Relaxed structures from a DFT study of these cases:
- an N vacancy with added 2 H near the interface of SiO2 on GaN(1-100)
- an N vacancy near the interface of SiO2 on GaN(1-100)

They can include metastable forms and reference structures, such as a clean host or a free molecule. Learned potentials proposed many of the starting structures, and made any amorphous part.

A periodic cell (Ga80H4N79O70Si35, net moment 1 μB), relaxed in r2SCAN:
268
Lattice="12.7344 0 0 0 10.3688 0 -0.7418 0.9081 25.2844" pbc="T T T"
N 10.902 4.705 0.418
Ga 10.915 2.732 0.596
N 4.583 4.842 0.624
Ga 10.941 7.937 0.649
Ga 1.402 8.043 0.607
N 10.86 9.892 0.645
N 1.473 10.033 0.599
Ga 1.414 2.795 0.684
N 7.722 4.612 0.696
N 1.404 4.748 0.667
Ga 7.751 8.017 0.691
Ga 4.604 2.884 0.801
Ga 4.56 8.06 0.805
N 4.632 10.015 0.827
Ga 7.743 2.7 0.945
N 7.709 9.986 0.902
Ga 12.529 0.238 1.496
Ga 9.346 5.364 1.546
Ga 12.491 5.425 1.471
N 12.521 2.188 1.573
Ga 6.181 5.427 1.65
Ga 2.978 5.48 1.593
N 9.353 7.312 1.627
N 12.556 7.377 1.587
Ga 9.357 0.212 1.724
Ga 2.995 0.282 1.692
N 2.992 2.233 1.681
N 9.416 2.156 1.726
N 2.929 7.421 1.673
N 6.173 7.371 1.682
Ga 6.159 0.267 1.837
N 6.123 2.207 1.832
N 12.514 4.786 3.348
Ga 12.52 2.823 3.414
N 2.982 4.81 3.432
N 9.359 4.775 3.417
Ga 12.539 8.007 3.424
N 12.536 9.971 3.373
Ga 9.383 2.823 3.522
Ga 2.977 2.854 3.502
N 6.168 4.802 3.49
Ga 2.951 8.024 3.503
Ga 6.175 8 3.521
Ga 9.362 7.972 3.466
N 9.362 9.929 3.525
N 2.975 9.981 3.499
Ga 6.162 2.853 3.606
N 6.162 9.949 3.61
Ga 1.361 5.429 4.336
Ga 10.955 5.42 4.346
Ga 1.36 0.248 4.371
Ga 10.972 0.223 4.382
N 1.366 2.204 4.376
N 7.787 2.188 4.449
N 10.972 2.18 4.412
Ga 4.562 5.443 4.394
Ga 7.782 5.423 4.392
N 1.362 7.379 4.412
N 4.555 7.387 4.415
N 7.777 7.368 4.428
N 10.965 7.37 4.392
Ga 4.551 0.248 4.454
Ga 7.782 0.228 4.456
N 4.549 2.201 4.453
Ga 1.37 2.834 6.215
Ga 10.95 2.83 6.238
N 1.372 4.79 6.187
N 4.58 4.793 6.229
N 7.78 4.787 6.234
N 10.945 4.786 6.198
Ga 10.962 8.01 6.239
N 1.371 9.97 6.212
N 10.957 9.963 6.225
Ga 4.566 2.84 6.269
Ga 7.781 2.833 6.273
Ga 1.374 8.014 6.251
Ga 4.566 8.017 6.256
Ga 7.777 8.011 6.269
N 4.557 9.967 6.27
N 7.773 9.962 6.28
N 2.961 2.19 7.133
Ga -0.209 5.426 7.144
Ga 2.97 5.428 7.118
Ga 6.182 5.427 7.15
N -0.207 2.19 7.155
N 6.175 2.195 7.162
N 9.369 2.195 7.19
Ga 9.371 5.425 7.163
N -0.2 7.378 7.209
N 2.971 7.379 7.173
N 6.164 7.378 7.17
N 9.381 7.378 7.185
Ga -0.201 10.603 7.161
Ga 2.955 10.607 7.153
Ga 6.16 10.607 7.16
Ga 9.374 10.606 7.166
N 2.984 4.779 8.943
Ga -0.217 2.832 8.981
Ga 2.972 2.824 8.956
Ga 6.179 2.842 8.991
Ga 9.358 2.841 9.03
N -0.217 4.79 8.986
N 6.196 4.794 8.99
N 9.373 4.793 9.008
Ga 2.979 8.02 9.022
Ga 6.16 8.014 9.011
Ga 9.389 8.024 9.027
N -0.212 9.961 8.994
N 2.961 9.964 8.98
N 6.152 9.964 8.981
N 9.361 9.978 9.002
Ga -0.185 8.012 9.07
N 1.38 2.153 9.844
N 4.577 2.178 9.855
Ga 1.399 5.443 9.861
Ga 4.576 5.433 9.863
Ga 7.787 5.411 9.948
N 7.777 7.364 9.888
Ga 1.38 10.556 9.933
Ga 4.552 10.589 9.897
Ga 7.738 10.629 9.874
Ga 10.951 10.609 9.929
N 7.752 2.218 9.956
N 10.945 2.208 9.957
Ga 10.946 5.437 9.963
N 1.427 7.381 9.997
N 4.561 7.383 9.968
N 10.964 7.39 10.036
Ga 1.397 2.848 11.616
Ga 4.559 2.833 11.655
N 1.423 4.796 11.657
N 4.591 4.789 11.663
Ga 7.764 8.041 11.674
N 4.519 9.953 11.714
N 7.709 9.986 11.671
Ga 7.723 2.847 11.817
Ga 10.965 2.885 11.788
N 7.816 4.79 11.816
N 10.944 4.849 11.822
Ga 4.566 8.02 11.831
N 1.36 9.877 11.758
N 10.94 9.963 11.756
Ga 10.962 8.006 11.925
Ga 1.38 7.907 11.96
N 2.958 2.199 12.512
N -0.146 2.157 12.608
N 9.354 2.176 12.642
Ga 3.012 5.406 12.626
N 6.231 7.331 12.62
Ga 9.307 10.611 12.587
N 6.097 2.138 12.716
Ga 6.158 5.373 12.656
Ga -0.111 5.485 12.667
Ga 6.118 10.546 12.66
Ga -0.199 10.552 12.692
Ga 2.945 10.579 12.713
Ga 9.367 5.465 12.85
N 9.277 7.449 12.757
N 3.116 7.353 13.091
H 9.377 2.436 13.63
Si 2.907 2.858 14.147
O 2.931 4.445 14.129
Si 0.054 2.833 14.216
O -0.127 4.423 14.171
O 6.01 4.399 14.187
O 5.997 9.536 14.18
O 9.028 9.847 14.191
H 2.843 10.274 14.193
Si 5.762 2.828 14.324
Si 6.285 7.966 14.266
Si 9.08 8.257 14.341
O -0.264 9.618 14.291
O 9.541 5.084 14.627
Si 11.877 8.184 14.662
O 1.507 2.339 14.778
O 4.277 2.34 14.815
Si 3.577 7.466 14.87
O 11.647 2.026 15.036
O 5.149 7.05 14.959
O 7.716 7.637 14.96
O 10.378 7.952 15.245
O 6.671 2.127 15.427
O 3.634 8.903 15.672
O 2.757 6.451 15.821
O -0.004 7.372 15.762
Si 9.39 4.729 16.188
O 7.937 4.104 16.462
Si 11.397 2.33 16.601
O 10.438 3.596 16.671
Si 7.292 2.685 16.804
O 8.26 1.454 17.125
O 0.084 2.7 17.261
O 9.573 5.892 17.291
Si 3.861 9.151 17.274
O 10.793 1.051 17.385
Si 0.034 7.583 17.393
Si 2.724 6.407 17.454
O 0.383 9.157 17.552
O 2.772 10.292 17.659
O 1.181 6.568 17.914
O 3.577 7.695 17.948
O 5.261 9.607 17.981
O 6.338 2.973 18.059
O 3.359 5.085 18.127
Si 9.378 1.06 18.18
O 11.439 7.326 18.248
Si 1.413 9.974 18.483
Si 10.087 6.544 18.668
Si 0.432 2.489 18.824
O 9.067 9.995 18.781
O 0.784 0.942 19.088
O 1.639 3.438 19.182
O 8.901 7.494 19.201
O 9.398 2.209 19.324
O 4.16 2.817 19.327
Si 3.1 4.021 19.332
Si 5.742 2.573 19.496
Si 5.609 9.856 19.575
O 11.922 2.939 19.727
O 1.803 8.974 19.667
O 6.031 1.026 19.805
Si 8.543 8.914 19.85
O 10.436 5.589 19.953
O 6.927 9.01 20.034
Si 10.585 2.38 20.417
O 4.285 9.574 20.491
O 6.369 3.427 20.73
O 3.171 4.672 20.799
Si 2.901 8.77 20.817
O 10.911 0.902 20.948
O 3.313 7.231 20.887
O 8.17 5.313 21.172
O 5.499 5.851 21.217
O 9.405 9.122 21.226
Si 9.769 5.061 21.34
O 10.084 3.474 21.487
Si 6.687 4.789 21.541
Si 3.899 5.897 21.516
O 12.054 8.977 21.78
Si 10.714 9.91 21.796
O 2.06 9.143 22.136
O 10.363 5.744 22.719
Si 0.583 9.285 22.789
O 3.495 5.808 23.094
O 0.325 10.874 23.111
O 6.678 4.674 23.166
O 10.542 10.431 23.31
O 2.641 0.89 23.843
O 8.223 11.049 23.821
O 8.277 6.589 23.932
O 5.44 11.078 23.887
Si 9.883 6.46 24.103
O 5.641 6.829 24.131
Si 6.901 5.849 24.248
O 0.554 8.426 24.155
Si 9.756 1.041 24.286
Si 1.106 1.288 24.259
O 10.102 2.606 24.364
O 0.798 2.852 24.364
Si 4.048 6.631 24.361
O 10.438 7.926 24.363
Si 6.873 1.175 24.544
Si 4.041 1.305 24.501
O 4.086 2.901 24.542
O 3.484 8.112 24.516
H 7.07 8.728 24.467
O 6.97 2.748 24.664
H 0.693 5.996 24.986

A periodic cell (Ga80H4N79O70Si35, charge +2, net moment 1 μB), relaxed in r2SCAN:
268
Lattice="12.7344 0 0 0 10.3688 0 -0.7418 0.9081 25.2844" pbc="T T T"
N 10.864 4.722 0.507
Ga 1.389 2.802 0.628
Ga 10.888 2.752 0.623
N 1.373 4.76 0.636
N 4.565 4.85 0.59
Ga 10.923 7.953 0.628
Ga 1.385 8.052 0.604
N 1.453 10.034 0.573
N 7.7 4.643 0.711
Ga 7.734 8.032 0.668
Ga 4.537 8.069 0.747
N 10.837 9.911 0.654
Ga 4.583 2.895 0.756
N 4.612 10.025 0.793
Ga 7.72 2.721 0.922
N 7.688 9.993 0.89
Ga 12.515 0.257 1.472
Ga 12.479 5.447 1.472
Ga 2.956 5.494 1.542
N 12.511 2.205 1.559
N 2.968 2.251 1.641
Ga 9.312 5.395 1.573
Ga 6.145 5.451 1.625
N 9.333 7.339 1.616
N 2.921 7.434 1.645
N 6.144 7.391 1.646
N 12.537 7.398 1.576
Ga 9.328 0.233 1.715
Ga 2.978 0.301 1.651
N 9.381 2.176 1.731
Ga 6.134 0.286 1.803
N 6.096 2.225 1.804
N 12.502 4.814 3.344
Ga 12.509 2.853 3.389
N 2.962 4.837 3.393
N 9.331 4.804 3.431
Ga 9.34 8.009 3.439
Ga 12.523 8.044 3.396
N 12.522 10.005 3.361
Ga 2.957 2.883 3.454
Ga 9.354 2.853 3.511
N 6.137 4.83 3.468
Ga 6.146 8.034 3.473
Ga 2.939 8.057 3.457
N 2.96 10.013 3.47
N 9.338 9.962 3.523
Ga 6.133 2.882 3.57
N 6.137 9.98 3.587
Ga 1.351 0.288 4.334
Ga 10.956 0.264 4.35
Ga 1.354 5.467 4.293
Ga 4.532 5.479 4.348
Ga 10.939 5.459 4.313
Ga 4.53 0.286 4.422
Ga 7.752 0.266 4.427
N 1.355 2.241 4.357
N 4.522 2.237 4.432
N 7.753 2.222 4.434
N 10.955 2.219 4.393
Ga 7.745 5.461 4.355
N 1.355 7.417 4.378
N 4.534 7.423 4.388
N 7.745 7.404 4.388
N 10.949 7.407 4.362
Ga 1.363 2.885 6.178
Ga 4.54 2.887 6.234
Ga 7.745 2.877 6.239
Ga 10.934 2.879 6.202
N 1.37 4.839 6.156
N 4.547 4.838 6.195
N 7.74 4.83 6.203
N 10.932 4.834 6.175
Ga 1.376 8.074 6.192
Ga 4.543 8.071 6.208
Ga 7.741 8.063 6.206
Ga 10.949 8.065 6.183
N 1.37 10.027 6.192
N 10.944 10.016 6.208
N 4.541 10.018 6.256
N 7.745 10.011 6.265
Ga -0.206 0.299 7.111
Ga 2.946 0.301 7.131
Ga 6.14 0.291 7.141
Ga 9.352 0.294 7.119
N 2.942 2.252 7.135
N 12.516 2.251 7.131
Ga 2.955 5.489 7.079
Ga 6.141 5.482 7.084
Ga 9.338 5.48 7.073
Ga 12.525 5.489 7.066
N -0.197 7.437 7.147
N 6.136 7.431 7.133
N 9.352 7.428 7.105
N 6.144 2.245 7.154
N 9.343 2.247 7.157
N 2.957 7.44 7.155
Ga -0.223 2.906 8.934
Ga 2.957 2.899 8.942
N 6.137 4.842 8.934
N 9.328 4.848 8.937
N -0.202 4.865 8.931
N 2.968 4.856 8.928
Ga 6.126 8.087 8.95
Ga 9.353 8.096 8.906
Ga 6.14 2.889 8.968
Ga 9.318 2.893 8.973
Ga -0.164 8.104 8.965
Ga 2.982 8.107 8.979
N -0.199 10.047 8.964
N 2.959 10.05 8.983
N 6.141 10.033 8.992
N 9.347 10.044 8.976
Ga 4.558 5.511 9.831
Ga 7.715 5.477 9.801
Ga 10.932 5.516 9.76
Ga 1.399 5.55 9.799
N 7.754 7.427 9.806
N 10.951 7.457 9.846
N 1.354 2.263 9.86
N 4.548 2.252 9.883
N 7.726 2.274 9.942
N 10.922 2.281 9.901
Ga 1.375 10.672 9.906
Ga 4.546 10.664 9.911
Ga 7.74 10.692 9.864
Ga 10.951 10.695 9.859
N 1.429 7.492 9.985
N 4.549 7.463 9.957
Ga 1.367 2.969 11.616
N 1.399 4.932 11.636
N 4.571 4.867 11.644
Ga 7.729 8.142 11.566
Ga 10.99 8.168 11.626
Ga 4.53 2.907 11.676
Ga 10.888 2.908 11.707
N 7.726 4.803 11.701
N 10.9 4.878 11.666
N 7.739 10.066 11.702
N 10.986 10.082 11.707
Ga 7.677 2.844 11.802
Ga 4.579 8.108 11.813
N 4.523 10.046 11.762
N 1.38 10.067 11.765
Ga 1.487 8.152 11.866
Ga 9.294 5.609 12.276
Ga -0.197 5.543 12.397
O -0.18 7.404 12.442
N 9.348 7.486 12.466
N 2.903 2.347 12.567
Ga 6.126 5.438 12.634
Ga 3.007 5.551 12.556
N 6.26 7.39 12.564
Ga 9.358 10.608 12.637
N 9.322 2.201 12.654
N -0.222 2.48 12.656
Ga 6.13 10.6 12.704
N 6.063 2.197 12.767
Ga -0.194 10.687 12.8
Ga 2.949 10.724 12.759
N 3.088 7.466 13.06
H 9.364 2.507 13.628
O 2.931 4.665 14.096
Si 9.348 8.045 14.141
Si 2.86 3.084 14.164
O 6.104 4.469 14.181
O -0.41 4.862 14.233
Si 6.42 7.965 14.225
O 6.224 9.552 14.211
O 9.483 9.631 14.182
H 2.837 10.417 14.248
Si -0.096 3.094 14.265
Si 5.745 2.921 14.377
O 10.733 7.307 14.61
O 1.383 2.769 14.809
O 7.921 7.519 14.758
O 4.215 2.549 14.852
O 5.215 7.08 14.881
Si 3.625 7.498 14.872
O 11.477 2.402 15.135
Si 11.362 5.948 15.212
O 10.056 5.026 15.374
O 6.584 2.179 15.514
O 3.738 8.924 15.659
O 2.746 6.523 15.837
O -0.461 6.405 16.407
O 8.091 3.92 16.565
Si 11.403 2.196 16.762
Si 9.515 4.539 16.842
Si 7.275 2.571 16.915
O 8.163 1.273 17.204
O 10.7 0.841 17.276
O 0.174 2.333 17.268
O 10.571 3.445 17.332
Si 3.899 9.093 17.286
Si 2.813 6.329 17.483
O 0.393 8.813 17.483
O 2.701 10.128 17.637
Si 0.006 7.252 17.735
O 9.554 5.767 17.84
O 3.709 7.602 17.927
O 3.426 4.936 18.036
O 5.264 9.611 17.994
O 1.328 6.413 18.126
Si 9.341 0.846 18.203
O 6.411 2.977 18.193
Si 1.367 9.712 18.455
O 11.515 7.236 18.766
O 9.046 9.77 18.803
Si 0.511 2.232 18.86
O 1.742 3.184 19.117
O 0.733 11.026 19.119
Si 10.157 6.459 19.177
Si 3.133 3.933 19.306
O 9.451 1.977 19.36
O 4.235 2.778 19.441
Si 5.804 2.501 19.615
O 1.807 8.724 19.629
Si 5.587 9.812 19.604
O 11.992 2.769 19.711
O 8.944 7.368 19.672
O 6.103 0.947 19.824
Si 8.489 8.861 20.03
O 6.864 8.915 20.09
O 10.582 5.424 20.325
Si 10.666 2.191 20.429
O 4.207 9.623 20.451
O 3.084 4.717 20.706
Si 2.904 8.7 20.812
O 6.436 3.24 20.904
O 3.517 7.24 20.922
O 11.055 11.09 20.911
O 5.533 5.655 21.166
O 8.243 5.062 21.339
O 9.285 9.236 21.395
Si 3.943 5.824 21.489
O 10.16 3.205 21.573
Si 6.712 4.645 21.648
Si 9.822 4.789 21.602
O 11.985 8.84 21.875
Si 10.71 9.856 21.884
O 2.013 9.054 22.094
Si 0.564 9.202 22.803
O 10.384 5.476 22.973
O 3.537 5.747 23.066
O 0.335 10.802 23.083
O 6.606 4.674 23.261
O 10.582 10.489 23.355
O 2.632 0.884 23.804
O 8.222 11.049 23.812
O 8.277 6.58 23.928
O 5.433 11.081 23.863
O 5.632 6.878 24.123
Si 1.089 1.263 24.218
Si 9.869 6.415 24.195
O 0.568 8.367 24.179
Si 9.736 1.075 24.302
O 0.76 2.825 24.321
Si 6.882 5.89 24.274
Si 4.038 6.629 24.32
O 10.056 2.643 24.388
O 10.434 7.894 24.363
H 7.087 8.744 24.447
Si 6.865 1.172 24.528
Si 4.028 1.311 24.463
O 4.071 2.906 24.503
O 3.446 8.099 24.469
O 6.974 2.741 24.659
H 0.647 6.031 24.962

A periodic cell (Ga80H4N79O70Si35, charge +3), relaxed in r2SCAN:
268
Lattice="12.7344 0 0 0 10.3688 0 -0.7418 0.9081 25.2844" pbc="T T T"
N 10.879 4.703 0.468
Ga 10.895 2.728 0.601
Ga 1.396 2.79 0.642
N 1.384 4.745 0.646
N 4.572 4.831 0.6
Ga 10.929 7.934 0.628
Ga 1.391 8.038 0.603
N 10.845 9.89 0.624
N 1.456 10.023 0.576
N 7.711 4.621 0.704
Ga 7.737 8.01 0.673
Ga 4.588 2.876 0.766
Ga 4.543 8.052 0.758
N 4.615 10.007 0.798
Ga 7.726 2.699 0.922
N 7.693 9.972 0.886
Ga 12.516 0.239 1.467
Ga 12.484 5.428 1.468
N 12.51 2.188 1.556
Ga 6.156 5.429 1.632
Ga 9.325 5.372 1.562
Ga 2.964 5.478 1.556
N 9.341 7.317 1.616
N 12.541 7.38 1.575
Ga 9.337 0.211 1.701
Ga 2.981 0.282 1.658
N 2.973 2.233 1.65
N 9.393 2.155 1.721
N 2.923 7.418 1.653
N 6.151 7.37 1.656
Ga 6.14 0.266 1.805
N 6.104 2.205 1.808
N 12.5 4.795 3.345
Ga 12.507 2.833 3.387
N 2.964 4.819 3.409
N 9.338 4.784 3.427
Ga 9.343 7.987 3.442
Ga 12.523 8.022 3.4
N 12.518 9.984 3.357
Ga 9.361 2.832 3.504
Ga 2.959 2.864 3.462
N 6.144 4.81 3.478
Ga 2.939 8.036 3.469
Ga 6.151 8.012 3.484
N 9.343 9.941 3.514
N 2.958 9.992 3.477
Ga 6.139 2.862 3.574
N 6.141 9.959 3.589
Ga 10.955 0.243 4.348
Ga 1.346 0.267 4.332
Ga 1.35 5.447 4.303
Ga 10.94 5.438 4.32
Ga 7.759 0.245 4.421
Ga 4.533 0.265 4.419
N 1.352 2.22 4.359
N 4.527 2.217 4.434
N 7.763 2.202 4.434
N 10.957 2.197 4.397
Ga 7.754 5.44 4.364
Ga 4.538 5.459 4.362
N 1.349 7.397 4.391
N 4.537 7.402 4.402
N 7.753 7.383 4.403
N 10.949 7.386 4.377
Ga 1.357 2.865 6.178
Ga 4.545 2.87 6.232
Ga 7.752 2.86 6.238
Ga 10.933 2.86 6.203
N 1.359 4.819 6.173
N 4.551 4.821 6.216
N 7.749 4.813 6.22
N 10.929 4.815 6.189
Ga 1.362 8.048 6.208
Ga 4.545 8.047 6.223
Ga 7.746 8.041 6.221
Ga 10.942 8.041 6.199
N 1.357 10.002 6.196
N 10.937 9.993 6.213
N 4.54 9.995 6.254
N 7.747 9.99 6.263
Ga 2.942 0.279 7.109
Ga 6.139 0.273 7.127
Ga 9.347 0.276 7.115
Ga 12.517 0.276 7.111
N 2.942 2.23 7.126
N 12.512 2.228 7.141
Ga 2.947 5.467 7.091
Ga 6.149 5.464 7.106
Ga 9.345 5.46 7.103
Ga 12.515 5.466 7.094
N 9.352 7.41 7.145
N 6.151 2.228 7.151
N 9.346 2.229 7.169
N -0.212 7.416 7.186
N 2.948 7.417 7.164
N 6.143 7.413 7.159
Ga -0.228 2.887 8.939
Ga 2.961 2.885 8.924
N 2.952 4.839 8.946
Ga 9.349 8.071 8.949
Ga 6.15 2.885 8.956
Ga 9.323 2.885 8.979
N -0.222 4.843 8.967
N 6.153 4.838 8.969
N 9.342 4.837 8.979
Ga -0.195 8.069 9.009
Ga 2.96 8.07 8.984
Ga 6.132 8.067 8.975
N -0.222 10.019 8.983
N 2.954 10.015 8.964
N 6.133 10.013 8.976
N 9.328 10.023 8.984
N 1.362 2.23 9.845
Ga 1.376 5.518 9.842
Ga 4.547 5.491 9.84
Ga 7.714 10.684 9.848
Ga 10.914 10.672 9.837
N 4.556 2.24 9.858
N 7.729 2.269 9.945
N 10.921 2.256 9.927
Ga 7.738 5.47 9.852
Ga 10.933 5.495 9.85
N 7.763 7.419 9.88
N 10.925 7.442 9.948
Ga 1.388 10.643 9.852
Ga 4.538 10.653 9.873
N 4.534 7.441 9.952
N 1.404 7.461 10.014
Ga 4.55 2.902 11.645
Ga 1.413 2.962 11.59
Ga 7.733 8.122 11.643
Ga 10.898 2.941 11.722
N 1.373 4.904 11.671
N 4.559 4.859 11.662
N 4.498 10.028 11.71
N 7.704 10.051 11.678
Ga 7.686 2.889 11.785
N 7.759 4.848 11.768
N 10.904 4.889 11.764
Ga 4.534 8.092 11.786
Ga 10.963 8.086 11.76
N 1.37 9.987 11.755
N 10.933 10.023 11.751
Ga 1.436 8.051 11.9
Ga -0.201 10.778 12.346
N 2.945 2.296 12.521
Ga 9.32 5.615 12.484
N 9.327 2.238 12.632
N -0.182 2.285 12.577
Ga 2.984 5.481 12.612
Ga 6.111 5.454 12.639
O -0.214 7.342 12.595
N 6.204 7.405 12.58
Ga 9.286 10.676 12.58
N 6.088 2.212 12.736
Ga -0.185 5.427 12.659
Ga 6.092 10.618 12.656
Ga 2.963 10.69 12.725
N 9.359 7.515 12.769
N 3.018 7.435 13.054
H 9.351 2.483 13.623
O 2.892 4.543 14.134
Si 0.022 2.858 14.231
Si 2.899 2.956 14.155
O -0.225 4.441 14.205
O 6.08 4.491 14.186
Si 6.217 8.024 14.224
O 5.987 9.603 14.177
O 9.146 9.893 14.197
H 2.809 10.35 14.198
Si 5.774 2.929 14.341
Si 9.057 8.319 14.352
O 1.491 2.409 14.76
O 4.282 2.459 14.822
O 5.068 7.082 14.87
Si 3.495 7.521 14.857
O 7.665 7.673 14.875
O 11.646 1.982 15.051
O 10.087 5.338 15.214
O 6.693 2.27 15.469
O 10.158 7.962 15.482
O 3.621 8.945 15.661
O 2.643 6.53 15.82
Si 10.737 6.612 16.033
O -0.468 6.798 16.346
O 8.122 4.08 16.596
Si 9.62 4.508 16.575
Si 11.506 2.048 16.668
Si 7.328 2.661 16.886
O 10.64 3.392 16.98
O 8.285 1.405 17.114
O 10.769 0.792 17.341
O 0.222 2.303 17.271
Si 3.908 9.12 17.272
O 10.005 5.921 17.485
Si 2.798 6.355 17.456
O 0.484 9.005 17.528
O 2.808 10.233 17.704
Si 0.105 7.455 17.752
O 3.692 7.627 17.894
O 3.434 4.981 18.01
O 5.312 9.573 17.956
O 1.317 6.476 18.117
Si 9.37 0.912 18.183
O 6.452 3.021 18.159
Si 1.478 9.846 18.53
O 11.595 7.403 18.795
O 8.98 9.859 18.767
Si 0.538 2.304 18.87
O 1.728 3.308 19.095
Si 10.266 6.569 19.11
O 0.849 0.767 19.234
O 9.471 2.084 19.296
Si 3.157 3.979 19.281
O 4.246 2.802 19.37
O 8.927 7.381 19.353
Si 5.814 2.52 19.568
O 1.859 8.776 19.649
Si 5.615 9.815 19.566
O 6.127 0.961 19.742
O 11.985 2.822 19.679
Si 8.496 8.848 19.932
O 6.884 8.904 20.066
O 10.532 5.433 20.176
Si 10.666 2.232 20.4
O 4.256 9.637 20.443
O 3.128 4.736 20.692
Si 2.95 8.731 20.842
O 10.993 11.105 20.848
O 6.441 3.26 20.859
O 3.532 7.26 20.942
O 5.548 5.683 21.174
O 8.237 5.114 21.257
O 9.384 9.083 21.267
O 10.168 3.264 21.53
Si 9.807 4.839 21.533
Si 3.959 5.841 21.503
Si 6.721 4.659 21.621
O 12.04 8.871 21.822
Si 10.731 9.838 21.821
O 2.053 9.101 22.111
Si 0.588 9.229 22.8
O 10.39 5.556 22.87
O 3.533 5.736 23.069
O 0.32 10.821 23.088
O 6.665 4.649 23.232
O 10.541 10.467 23.28
O 2.627 0.879 23.811
O 8.211 11.029 23.798
O 8.285 6.569 23.915
O 5.427 11.063 23.861
O 5.636 6.834 24.108
Si 1.089 1.266 24.229
Si 9.879 6.421 24.165
O 0.573 8.38 24.165
Si 9.733 1.049 24.272
O 0.764 2.828 24.329
Si 6.898 5.864 24.266
Si 4.043 6.606 24.332
O 10.442 7.897 24.349
O 10.063 2.617 24.359
Si 6.859 1.153 24.525
Si 4.027 1.296 24.47
O 4.076 2.892 24.51
O 3.461 8.081 24.478
H 7.077 8.712 24.452
O 6.969 2.723 24.657
H 0.663 6.009 24.969
